Relaxed surfaces of Ba3Te2O7 (P2/c)

Miller indices refer to the conventional cell with roughly a = 4.6 Å, b = 6.1 Å, c = 18.0 Å, beta = 91.0°. A slab's termination, or an adsorbate's site, needn't be the most stable one. Unless it was free, the lattice is the bulk crystal's, which may come from another functional.

A (001) slab (6 Ba, 14 O and 4 Te atoms), relaxed in r2SCAN:
24
Lattice="4.559 0 0 0 5.9672 0 0 0 32.195" pbc="T T F"
Te 2.532 4.46 8.045
O 0.671 4.378 8.135
O 2.746 0.154 8.905
Ba 0.439 1.628 9.315
O 2.8 3.307 9.517
Ba 2.761 5.231 11.542
O 0.48 0.574 11.59
O 2.746 3.283 13.586
Ba 0.511 1.598 13.931
O 2.754 0.101 14.188
Te 2.905 4.422 15.074
O 0.209 4.377 15.232
O 1.076 1.59 16.963
Te 2.939 1.545 17.121
O 3.091 5.866 18.007
Ba 0.774 4.369 18.264
O 3.098 2.684 18.609
O 0.805 5.393 20.605
Ba 3.083 0.736 20.653
O 3.045 2.661 22.678
Ba 0.846 4.34 22.88
O 3.098 5.813 23.29
O 0.614 1.589 24.06
Te 3.312 1.507 24.15
